Relaxed structures from a DFT study of SiF(CH3)2 adsorbed on W(110)

They can include metastable forms and reference structures, such as a clean host or a free molecule. Learned potentials proposed many of the starting structures, and made any amorphous part.

A slab (C2FH6SiW64), relaxed in rev-vdW-DF2 with the first 32 atoms held:
74
Lattice="10.9878 0 0 -3.6626 10.3594 0 0 0 25" pbc="T T F"
W 0 0 6
W 2.747 0 6
W 5.494 0 6
W 8.241 0 6
W -0.916 2.59 6
W 1.831 2.59 6
W 4.578 2.59 6
W 7.325 2.59 6
W -1.831 5.18 6
W 0.916 5.18 6
W 3.663 5.18 6
W 6.41 5.18 6
W -2.747 7.769 6
W 0 7.769 6
W 2.747 7.769 6
W 5.494 7.769 6
W 0.916 1.295 8.243
W 3.663 1.295 8.243
W 6.41 1.295 8.243
W 9.156 1.295 8.243
W 0 3.885 8.243
W 2.747 3.885 8.243
W 5.494 3.885 8.243
W 8.241 3.885 8.243
W -0.916 6.475 8.243
W 1.831 6.475 8.243
W 4.578 6.475 8.243
W 7.325 6.475 8.243
W -1.831 9.064 8.243
W 0.916 9.064 8.243
W 3.663 9.064 8.243
W 6.41 9.064 8.243
W 0.001 -0.001 10.49
W 2.746 0.002 10.482
W 5.494 0.005 10.489
W 8.24 -0.001 10.494
W -0.912 2.589 10.49
W 1.825 2.594 10.491
W 4.578 2.59 10.483
W 7.323 2.587 10.489
W 0.908 5.184 10.506
W 3.655 5.186 10.491
W 6.41 5.179 10.48
W 9.153 5.168 10.48
W -2.744 7.767 10.485
W 0.01 7.775 10.484
W 2.746 7.767 10.494
W 5.497 7.77 10.488
W 0.914 1.28 12.648
W 2.767 3.871 12.627
W 8.228 3.888 12.637
W 4.6 6.481 12.636
W 0.91 9.082 12.645
W 3.66 1.294 12.657
W 6.406 1.296 12.659
W 9.152 1.283 12.657
W 0.003 3.861 12.718
W 5.496 3.889 12.654
W -0.914 6.491 12.669
W 7.34 6.475 12.655
W -1.828 9.065 12.657
W 3.669 9.071 12.655
W 6.411 9.063 12.661
W 1.841 6.485 12.753
H 2.758 6.483 14.75
Si 0.143 5.814 14.897
F 0.166 4.095 15.033
C 1.909 6.269 15.462
H 2.283 5.423 16.061
H 1.844 7.177 16.082
H -1.975 5.884 16.199
C -0.962 6.282 16.346
H -1.03 7.376 16.433
H -0.542 5.872 17.28

A slab (C2FH6SiW64), relaxed in rev-vdW-DF2 with the first 32 atoms held:
74
Lattice="10.9878 0 0 -3.6626 10.3594 0 0 0 25" pbc="T T F"
W 0 0 6
W 2.747 0 6
W 5.494 0 6
W 8.241 0 6
W -0.916 2.59 6
W 1.831 2.59 6
W 4.578 2.59 6
W 7.325 2.59 6
W -1.831 5.18 6
W 0.916 5.18 6
W 3.663 5.18 6
W 6.41 5.18 6
W -2.747 7.769 6
W 0 7.769 6
W 2.747 7.769 6
W 5.494 7.769 6
W 0.916 1.295 8.243
W 3.663 1.295 8.243
W 6.41 1.295 8.243
W 9.156 1.295 8.243
W 0 3.885 8.243
W 2.747 3.885 8.243
W 5.494 3.885 8.243
W 8.241 3.885 8.243
W -0.916 6.475 8.243
W 1.831 6.475 8.243
W 4.578 6.475 8.243
W 7.325 6.475 8.243
W -1.831 9.064 8.243
W 0.916 9.064 8.243
W 3.663 9.064 8.243
W 6.41 9.064 8.243
W 0.001 0.001 10.494
W 8.24 0.001 10.49
W 1.833 2.592 10.494
W 4.568 2.584 10.484
W 7.322 2.592 10.485
W 10.069 2.59 10.488
W -1.831 5.18 10.48
W 0.923 5.174 10.491
W 3.67 5.176 10.505
W 6.413 5.192 10.48
W -2.745 7.772 10.489
W 0 7.769 10.483
W 2.753 7.765 10.491
W 5.491 7.771 10.49
W -0.916 10.354 10.489
W 1.832 10.358 10.482
W 3.668 1.277 12.645
W -0.022 3.878 12.636
W 1.811 6.489 12.627
W 7.338 6.472 12.636
W 3.664 9.08 12.648
W 0.909 1.288 12.656
W 6.407 1.294 12.657
W 9.155 1.297 12.661
W 5.492 3.868 12.669
W 8.226 3.884 12.655
W -0.918 6.471 12.654
W 4.575 6.499 12.719
W -1.828 9.063 12.659
W 0.919 9.066 12.657
W 6.414 9.076 12.657
W 2.737 3.875 12.753
H 1.824 3.881 14.75
Si 4.437 4.546 14.898
F 4.418 6.266 15.034
C 2.671 4.094 15.465
H 2.734 3.188 16.086
H 2.297 4.942 16.061
H 6.561 4.455 16.192
C 5.543 4.071 16.344
H 5.596 2.976 16.433
H 5.134 4.489 17.278

A slab (C2FH6SiW64), relaxed in rev-vdW-DF2 with the first 32 atoms held:
74
Lattice="10.9878 0 0 -3.6626 10.3594 0 0 0 25" pbc="T T F"
W 0 0 6
W 2.747 0 6
W 5.494 0 6
W 8.241 0 6
W -0.916 2.59 6
W 1.831 2.59 6
W 4.578 2.59 6
W 7.325 2.59 6
W -1.831 5.18 6
W 0.916 5.18 6
W 3.663 5.18 6
W 6.41 5.18 6
W -2.747 7.769 6
W 0 7.769 6
W 2.747 7.769 6
W 5.494 7.769 6
W 0.916 1.295 8.243
W 3.663 1.295 8.243
W 6.41 1.295 8.243
W 9.156 1.295 8.243
W 0 3.885 8.243
W 2.747 3.885 8.243
W 5.494 3.885 8.243
W 8.241 3.885 8.243
W -0.916 6.475 8.243
W 1.831 6.475 8.243
W 4.578 6.475 8.243
W 7.325 6.475 8.243
W -1.831 9.064 8.243
W 0.916 9.064 8.243
W 3.663 9.064 8.243
W 6.41 9.064 8.243
W 2.732 -0.001 10.499
W 5.491 0.005 10.489
W 8.238 0 10.485
W -0.907 2.584 10.489
W 1.837 2.587 10.499
W 4.594 2.601 10.465
W 7.327 2.591 10.483
W 0.916 5.181 10.484
W 3.659 5.18 10.491
W 6.412 5.186 10.492
W 9.155 5.177 10.484
W -0.006 7.774 10.489
W 2.746 7.769 10.489
W 5.493 7.77 10.491
W 8.24 7.765 10.486
W -3.653 10.357 10.5
W 9.137 1.289 12.636
W -0.002 3.912 12.639
W 5.485 3.864 12.646
W -0.914 6.463 12.643
W 0.94 9.063 12.647
W 6.391 9.054 12.642
W 0.908 1.324 12.744
W 3.673 1.297 12.68
W 6.399 1.287 12.66
W 2.744 3.902 12.66
W 8.238 3.877 12.654
W 1.831 6.478 12.662
W 4.575 6.471 12.665
W 7.319 6.464 12.651
W -1.836 9.038 12.707
W 3.662 9.059 12.659
H 0.012 1.706 14.727
Si 2.471 0.601 14.864
F -1.593 9.278 14.988
C 0.813 1.359 15.443
H 1.049 2.262 16.027
H 0.307 0.607 16.069
H 4.548 0.221 16.179
C 3.631 0.805 16.332
H 3.91 1.862 16.444
H 3.127 0.462 17.25

A slab (C2FH6SiW64), relaxed in rev-vdW-DF2 with the first 32 atoms held:
74
Lattice="10.9878 0 0 -3.6626 10.3594 0 0 0 25" pbc="T T F"
W 0 0 6
W 2.747 0 6
W 5.494 0 6
W 8.241 0 6
W -0.916 2.59 6
W 1.831 2.59 6
W 4.578 2.59 6
W 7.325 2.59 6
W -1.831 5.18 6
W 0.916 5.18 6
W 3.663 5.18 6
W 6.41 5.18 6
W -2.747 7.769 6
W 0 7.769 6
W 2.747 7.769 6
W 5.494 7.769 6
W 0.916 1.295 8.243
W 3.663 1.295 8.243
W 6.41 1.295 8.243
W 9.156 1.295 8.243
W 0 3.885 8.243
W 2.747 3.885 8.243
W 5.494 3.885 8.243
W 8.241 3.885 8.243
W -0.916 6.475 8.243
W 1.831 6.475 8.243
W 4.578 6.475 8.243
W 7.325 6.475 8.243
W -1.831 9.064 8.243
W 0.916 9.064 8.243
W 3.663 9.064 8.243
W 6.41 9.064 8.243
W 5.493 0.003 10.485
W 8.246 0.006 10.492
W 1.829 2.597 10.5
W 4.569 2.595 10.491
W 7.32 2.589 10.483
W 10.071 2.589 10.487
W -1.826 5.178 10.489
W 0.92 5.17 10.497
W 3.66 5.181 10.497
W 6.41 5.18 10.485
W -2.745 7.767 10.49
W 0.002 7.769 10.49
W 2.753 7.786 10.465
W 5.496 7.766 10.49
W -3.66 10.356 10.49
W -0.914 10.358 10.486
W 0.917 1.266 12.642
W 3.663 1.28 12.649
W 9.151 1.286 12.643
W 5.512 3.89 12.648
W 8.219 3.888 12.637
W 3.647 9.048 12.645
W 6.404 1.291 12.655
W -0.022 3.865 12.719
W 2.786 3.87 12.723
W -0.922 6.493 12.66
W 1.831 6.493 12.667
W 4.591 6.474 12.655
W 7.331 6.477 12.663
W -1.834 9.058 12.663
W 0.906 9.058 12.659
W 6.407 9.059 12.664
H -0.7 3.377 14.741
Si 1.402 5.094 14.815
F 2.685 3.951 15.051
C -0.067 4.027 15.409
H -0.788 4.686 15.914
H 0.368 3.31 16.126
H 2.637 6.844 16.103
C 1.706 6.281 16.248
H 0.875 6.997 16.328
H 1.775 5.698 17.182

A slab (C2FH6SiW64), relaxed in rev-vdW-DF2 with the first 32 atoms held:
74
Lattice="10.9878 0 0 -3.6626 10.3594 0 0 0 25" pbc="T T F"
W 0 0 6
W 2.747 0 6
W 5.494 0 6
W 8.241 0 6
W -0.916 2.59 6
W 1.831 2.59 6
W 4.578 2.59 6
W 7.325 2.59 6
W -1.831 5.18 6
W 0.916 5.18 6
W 3.663 5.18 6
W 6.41 5.18 6
W -2.747 7.769 6
W 0 7.769 6
W 2.747 7.769 6
W 5.494 7.769 6
W 0.916 1.295 8.243
W 3.663 1.295 8.243
W 6.41 1.295 8.243
W 9.156 1.295 8.243
W 0 3.885 8.243
W 2.747 3.885 8.243
W 5.494 3.885 8.243
W 8.241 3.885 8.243
W -0.916 6.475 8.243
W 1.831 6.475 8.243
W 4.578 6.475 8.243
W 7.325 6.475 8.243
W -1.831 9.064 8.243
W 0.916 9.064 8.243
W 3.663 9.064 8.243
W 6.41 9.064 8.243
W 2.741 0.005 10.491
W 5.492 0 10.482
W 10.981 0.005 10.506
W -0.905 2.597 10.48
W 1.834 2.587 10.49
W 4.579 2.589 10.49
W 7.328 2.588 10.485
W -1.831 5.18 10.48
W 0.917 5.183 10.489
W 3.663 5.181 10.494
W 6.41 5.177 10.488
W 0 7.769 10.483
W 2.742 7.768 10.489
W 5.496 7.772 10.494
W 8.233 7.775 10.491
W 4.576 10.348 10.484
W 3.676 1.301 12.648
W -0.007 3.896 12.636
W 7.326 6.452 12.636
W -1.811 9.05 12.627
W 3.644 9.064 12.645
W 0.94 1.3 12.719
W 6.41 1.292 12.657
W 9.141 1.289 12.668
W 2.757 3.893 12.657
W 5.496 3.884 12.66
W 8.245 3.871 12.655
W -0.918 6.472 12.654
W 1.829 6.478 12.659
W 4.574 6.466 12.655
W 0.916 9.068 12.657
W 6.403 9.052 12.753
H 6.719 8.194 14.756
Si 10.132 0.521 14.898
F 0.774 1.071 15.032
C 6.626 9.066 15.466
H 5.744 8.823 16.079
H 7.544 8.999 16.073
H 9.376 2.499 16.201
C 9.323 1.411 16.345
H 8.265 1.124 16.424
H 9.839 1.144 17.282
